Relaxed crystal structures

ZnIr2Se4 (Fd-3m), relaxed in r2SCAN:
{"group": "Fd-3m", "origin": 2, "cell": {"a": 10.499}, "sites": [["Zn", "8a", 0.125, 0.125, 0.125], ["Ir", "16d", 0.5, 0.5, 0.5], ["Se", "32e", 0.2632, 0.2632, 0.2632]]}

MgTa2Se4 (Pnnm), relaxed in r2SCAN:
{"group": "Pnnm", "cell": {"a": 13.549, "b": 6.028, "c": 3.512}, "sites": [["Mg", "2a", 0, 0, 0], ["Ta", "4g", 0.2505, -0.009, 0], ["Se", "4g", 0.128, 0.3296, 0], ["Se", "4g", 0.3732, 0.3212, 0]]}

MgIr2Se4 (Fd-3m), relaxed in r2SCAN:
{"group": "Fd-3m", "origin": 2, "cell": {"a": 10.656}, "sites": [["Mg", "8a", 0.125, 0.125, 0.125], ["Ir", "16d", 0.5, 0.5, 0.5], ["Se", "32e", 0.266, 0.266, 0.266]]}

CdIr2Se4 (Fd-3m), relaxed in r2SCAN:
{"group": "Fd-3m", "origin": 2, "cell": {"a": 10.727}, "sites": [["Cd", "8a", 0.125, 0.125, 0.125], ["Ir", "16d", 0.5, 0.5, 0.5], ["Se", "32e", 0.2679, 0.2679, 0.2679]]}

BeIr2Se4 (Fd-3m), relaxed in r2SCAN:
{"group": "Fd-3m", "origin": 2, "cell": {"a": 10.25}, "sites": [["Be", "8a", 0.125, 0.125, 0.125], ["Ir", "16d", 0.5, 0.5, 0.5], ["Se", "32e", 0.2573, 0.2573, 0.2573]]}

ZnRh2Se4 (Fd-3m), relaxed in r2SCAN:
{"group": "Fd-3m", "origin": 2, "cell": {"a": 10.454}, "sites": [["Zn", "8a", 0.125, 0.125, 0.125], ["Rh", "16d", 0.5, 0.5, 0.5], ["Se", "32e", 0.2623, 0.2623, 0.2623]]}

CoIr2Se4 (Fd-3m), relaxed in r2SCAN:
{"group": "Fd-3m", "origin": 2, "cell": {"a": 10.385}, "sites": [["Co", "8a", 0.125, 0.125, 0.125], ["Ir", "16d", 0.5, 0.5, 0.5], ["Se", "32e", 0.2605, 0.2605, 0.2605]]}

MnIr2Se4 (Fd-3m), relaxed in r2SCAN:
{"group": "Fd-3m", "origin": 2, "cell": {"a": 10.566}, "sites": [["Mn", "8a", 0.125, 0.125, 0.125], ["Ir", "16d", 0.5, 0.5, 0.5], ["Se", "32e", 0.2642, 0.2642, 0.2642]]}

MnIr2Se4 (C2/m), relaxed in r2SCAN:
{"group": "C2/m", "cell": {"a": 12.953, "b": 3.811, "c": 6.608, "beta": 120.92}, "sites": [["Mn", "2a", 0, 0, 0], ["Ir", "4i", 0.2497, 0, 0.2558], ["Se", "4i", 0.139, 0, 0.4755], ["Se", "4i", 0.3621, 0, 0.034]]}

MnIr2Se4 (P2/m), relaxed in r2SCAN:
{"group": "P2/m", "cell": {"a": 5.666, "b": 3.868, "c": 6.046, "beta": 90.03}, "sites": [["Ir", "1a", 0, 0, 0], ["Ir", "1h", 0.5, 0.5, 0.5], ["Mn", "1d", 0.5, 0, 0], ["Se", "2m", 0.2569, 0, 0.3538], ["Se", "2n", 0.2295, 0.5, 0.8332]]}
